Relaxed surfaces of Sr2Al3 (Fdd2)

Miller indices refer to the conventional cell with roughly a = 10.5 Å, b = 16.6 Å, c = 6.4 Å. A slab's termination, or an adsorbate's site, needn't be the most stable one. Unless it was free, the lattice is the bulk crystal's, which may come from another functional.

A (111) slab (18 Al and 12 Sr atoms), relaxed in r2SCAN with the first 13 atoms held:
30
Lattice="6.1462 0 0 -1.69 8.7323 0 0 0 30.2398" pbc="T T F"
Al 4.049 4.91 12.072
Sr -0.664 7.924 12.119
Sr 4.099 1.583 12.91
Al 2.539 6.574 13.609
Al 2.666 4.03 14.672
Al 1.156 1.777 14.911
Sr -0.428 5.236 15.063
Al 1.023 8.242 15.138
Al 4.097 8.259 15.143
Sr 4.335 1.983 16.876
Al 1.283 3.185 17.282
Sr 2.716 6.199 17.329
Sr -0.358 8.59 18.121
Sr 0.69 3.076 7.892
Al -0.84 8.221 8.739
Al -0.732 5.646 9.536
Sr 2.332 6.833 9.503
Al 2.63 1.132 9.709
Al 3.893 3.45 9.806
Al 5.279 1.119 9.883
Sr 0.968 3.658 11.655
Al -0.21 4.926 18.81
Al -0.115 2.365 19.799
Al 4.548 0.056 19.919
Sr 2.956 3.56 20.149
Al 1.355 6.563 20.423
Al 4.374 6.606 20.417
Al 4.826 1.533 22.113
Sr 1.682 0.276 22.17
Sr -0.189 4.494 22.435

A (111) slab (36 Al and 24 Sr atoms), relaxed in r2SCAN with the first 28 atoms held:
60
Lattice="8.8943 0 0 2.3356 12.0685 0 0 0 31.0313" pbc="T T F"
Al 5.219 1.126 12.072
Sr 9.074 5.181 12.119
Al 6.386 7.161 12.072
Sr 10.242 11.215 12.119
Sr 1.943 1.709 12.91
Sr 3.111 7.744 12.91
Al 7.14 2.293 13.609
Al 8.308 8.327 13.609
Al 4.618 2.651 14.672
Al 5.785 8.686 14.672
Al 2.693 4.562 14.911
Al 3.861 10.596 14.911
Al 8.498 0.443 15.143
Al 9.065 3.464 15.138
Sr 6.39 5.459 15.063
Al 9.666 6.477 15.143
Al 10.233 9.498 15.138
Sr 7.558 11.494 15.063
Sr 2.291 1.401 16.876
Sr 3.459 7.435 16.876
Sr 6.738 2.19 17.329
Al 4.051 4.17 17.282
Sr 7.906 8.225 17.329
Al 5.219 10.204 17.282
Sr 9.669 4.753 18.121
Sr 10.837 10.787 18.121
Al 5.972 5.336 18.819
Al 7.14 11.371 18.819
Sr 5.139 10.814 7.922
Al 9.293 5.347 8.793
Al 10.579 11.327 8.785
Sr 7.374 2.491 9.35
Sr 8.614 8.512 9.508
Al 1.882 3.371 9.57
Al 8.003 11.726 9.563
Al 6.846 5.759 9.697
Al 2.511 6.514 9.702
Al 1.206 0.774 9.838
Al 4.968 7.595 9.837
Al 2.907 9.205 9.778
Al 3.738 1.49 9.89
Sr 4.547 4.385 11.551
Sr 5.707 10.427 11.654
Al 4.656 11.733 19.826
Al 0.383 1.585 19.87
Al 3.441 5.78 19.901
Sr 4.061 2.496 20.04
Al 10.221 7.608 20.057
Al 6.813 0.551 20.284
Sr 5.372 8.52 20.328
Al 7.325 3.425 20.373
Al 7.851 6.248 20.5
Al 8.555 9.774 20.499
Al 1.817 1.122 22.079
Sr 1.105 4.283 22.157
Al 2.851 7.145 22.225
Sr 2.362 10.595 22.18
Sr 5.443 5.139 22.519
Sr 6.881 11.69 22.531
Sr 8.634 7.862 23.226

A (011) slab (24 Al and 16 Sr atoms), relaxed in r2SCAN with the first 20 atoms held:
40
Lattice="8.8943 0 0 0 10.467 0 0 0 25.9068" pbc="T T F"
Al 1.939 4.393 10.704
Al 6.386 8.69 10.704
Sr 7.558 3.47 11.141
Sr 3.111 9.614 11.141
Al 8.308 0 11.456
Al 3.861 2.617 11.456
Sr 4.627 6.087 11.73
Sr 0.179 6.997 11.73
Al 5.785 0.84 12.199
Al 1.338 1.777 12.199
Al 5.219 3.457 13.708
Al 0.772 9.627 13.708
Sr 1.943 4.38 14.144
Sr 6.39 8.704 14.144
Al 7.14 5.233 14.46
Al 2.693 7.85 14.46
Sr 3.459 0.853 14.734
Sr 7.906 1.763 14.734
Al 4.618 6.074 15.203
Al 0.17 7.01 15.203
Al 7.237 3.795 7.812
Al 2.79 9.289 7.812
Sr 4.083 4.68 7.86
Sr 8.53 8.404 7.86
Sr 5.571 0.857 8.72
Sr 1.124 1.76 8.72
Al 0.439 5.165 8.673
Al 4.886 7.919 8.673
Al 6.79 6.072 9.133
Al 2.343 7.012 9.133
Al 8.482 4.373 16.789
Al 4.035 8.711 16.789
Sr 5.192 3.368 17.108
Sr 0.745 9.716 17.108
Al 6.161 0.115 17.309
Al 1.714 2.502 17.309
Sr 2.269 6.022 17.676
Sr 6.716 7.061 17.676
Al 3.636 0.608 17.971
Al 8.084 2.009 17.971

A (110) slab (18 Al and 12 Sr atoms), relaxed in r2SCAN with the first 10 atoms held:
30
Lattice="6.4457 0 0 0 9.8036 0 0 0 27.9114" pbc="T T F"
Sr 3.208 3.737 12.125
Al 0.002 4.801 12.781
Al 0.007 2.108 13.182
Al 4.842 7.01 13.182
Al 0.002 9.219 13.583
Sr 3.208 0.479 14.239
Al 1.614 3.42 15.004
Sr 1.596 6.756 15.107
Sr 4.819 4.47 15.683
Al 4.837 7.806 15.786
Sr 0.187 6.873 7.69
Al 3.42 7.328 8.523
Al 1.784 9.561 8.919
Al 3.018 4.781 8.998
Al 3.013 2.091 9.292
Sr 6.3 3.241 9.665
Al 4.877 6.148 10.542
Sr 4.933 9.498 10.515
Al 1.586 0.823 11.348
Sr 1.624 7.236 11.341
Sr 6.419 0.928 16.5
Al 3.121 2.051 17.211
Al 1.528 4.214 17.523
Al 3.166 9.175 17.474
Al 2.999 6.555 18.158
Sr 6.187 7.753 18.827
Al 4.585 0.923 19.193
Sr 4.695 4.119 19.647
Sr 1.456 1.797 20.046
Al 1.49 5.225 19.957

A (331) slab (24 Al and 16 Sr atoms), relaxed in r2SCAN with the first 20 atoms held:
40
Lattice="9.8036 0 0 -2.7938 10.6332 0 0 0 24.9079" pbc="T T F"
Sr 4.47 10.222 10.383
Al -1.997 10.249 10.484
Al 7.01 3.3 10.801
Al 4.801 1.673 11.105
Sr 0.479 5.226 11.082
Al 3.42 6.994 11.114
Sr 6.756 7.052 11.201
Al 2.108 1.835 11.472
Al 9.219 2.006 11.834
Sr 0.943 9.118 11.843
Sr 4.47 4.361 13.065
Al 7.806 4.388 13.167
Al 4.216 8.073 13.484
Al 3.42 1.133 13.797
Al 2.007 6.445 13.788
Sr -2.315 9.998 13.765
Sr 6.756 1.191 13.884
Al -0.686 6.607 14.154
Sr 0.943 3.257 14.525
Al 6.425 6.779 14.517
Sr 7.062 5.475 7.5
Al 0.484 5.61 7.867
Sr 3.464 0.15 8.354
Al 6.837 9.014 8.364
Sr -0.433 2.18 8.453
Al 5.97 2.302 8.619
Al 4.646 7.467 8.569
Al -0.66 7.762 8.769
Sr 3.486 4.37 8.997
Al 1.98 7.539 8.956
Sr 1.76 9.204 15.807
Al 5.087 9.145 15.89
Al 4.45 2.21 16.106
Al 2.161 0.749 16.329
Al 0.647 6.09 16.321
Sr 7.581 4.024 16.507
Al 9.323 0.766 16.571
Sr 3.9 5.866 16.611
Al 6.792 0.689 17.034
Sr -1.818 8.221 17.206

A (101) slab (24 Al and 16 Sr atoms), relaxed in r2SCAN with the first 14 atoms held:
40
Lattice="6.1462 0 0 0 16.5797 0 0 0 25.4412" pbc="T T F"
Sr 1.026 0.813 11.35
Sr 4.099 3.332 11.35
Al 1.023 10.353 11.372
Al 4.097 10.371 11.372
Sr 5.718 7.477 12.245
Sr 2.645 13.248 12.245
Al 2.666 6.208 12.253
Al 5.739 14.516 12.253
Al 4.229 0 13.188
Al 1.156 4.145 13.188
Al 2.713 2.063 14.116
Al 5.786 2.082 14.116
Sr 2.716 9.103 14.094
Sr 5.789 11.622 14.094
Al 4.02 4.149 8.106
Al 0.946 16.576 8.106
Al 2.504 2.047 8.365
Al 5.577 2.098 8.365
Sr 5.564 8.971 8.717
Sr 2.491 11.754 8.717
Sr 1 5.051 9.222
Sr 4.073 15.673 9.222
Al 4.055 6.253 9.667
Al 0.982 14.471 9.667
Al 2.527 8.331 10.428
Al 5.6 12.394 10.428
Sr 4.293 4.957 14.924
Al 1.219 6.25 14.946
Al 4.292 14.475 14.946
Sr 1.22 15.768 14.924
Al 5.893 8.392 15.732
Al 2.82 12.333 15.732
Sr 4.291 0.712 16.767
Sr 1.218 3.433 16.767
Al 1.285 10.328 16.833
Al 4.358 10.397 16.833
Al 0.051 6.346 17.404
Al 3.124 14.378 17.404
Sr 3.041 7.519 17.884
Sr 6.114 13.206 17.884
